Relaxed surfaces of Mo5WTa6N8 (Pmm2)

Miller indices refer to the conventional cell with roughly a = 4.3 Å, b = 4.3 Å, c = 12.6 Å. A slab's termination, or an adsorbate's site, needn't be the most stable one. Unless it was free, the lattice is the bulk crystal's, which may come from another functional.

A (001) slab (5 Mo, 8 N, 6 Ta and 1 W atoms), relaxed in r2SCAN with the first 8 atoms held:
20
Lattice="4.2778 0 0 0 4.2817 0 0 0 25.6816" pbc="T T F"
Ta 0 0 11.515
Ta 2.139 2.141 11.541
N 2.139 0 11.882
N 0 2.141 11.904
N 0 0 13.771
N 2.139 2.141 13.783
Ta 2.139 0 14.123
Mo 0 2.141 14.163
N 2.139 0 7.437
N 0 2.141 7.444
Ta 0 0 7.796
Mo 2.139 2.141 7.82
Mo 2.139 0 9.633
Mo 0 2.141 9.633
Mo 0 0 15.979
W 2.139 2.141 15.981
Ta 2.139 0 17.837
Ta 0 2.141 17.884
N 2.139 2.141 18.248
N 0 0 18.257

A (001) slab (5 Mo, 8 N, 6 Ta and 1 W atoms), relaxed in r2SCAN with the first 8 atoms held:
20
Lattice="4.2778 0 0 0 4.2817 0 0 0 25.6836" pbc="T T F"
Ta 2.139 0 11.529
Ta 0 2.141 11.553
N 0 0 11.894
N 2.139 2.141 11.911
N 2.139 0 13.78
N 0 2.141 13.79
Ta 0 0 14.136
Mo 2.139 2.141 14.177
N 0 0 7.438
N 2.139 2.141 7.454
Ta 2.139 0 7.795
Mo 0 2.141 7.813
Mo 0 0 9.64
W 2.139 2.141 9.634
Mo 2.139 0 15.986
Mo 0 2.141 15.988
Ta 0 0 17.833
Ta 2.139 2.141 17.88
N 2.139 0 18.252
N 0 2.141 18.254
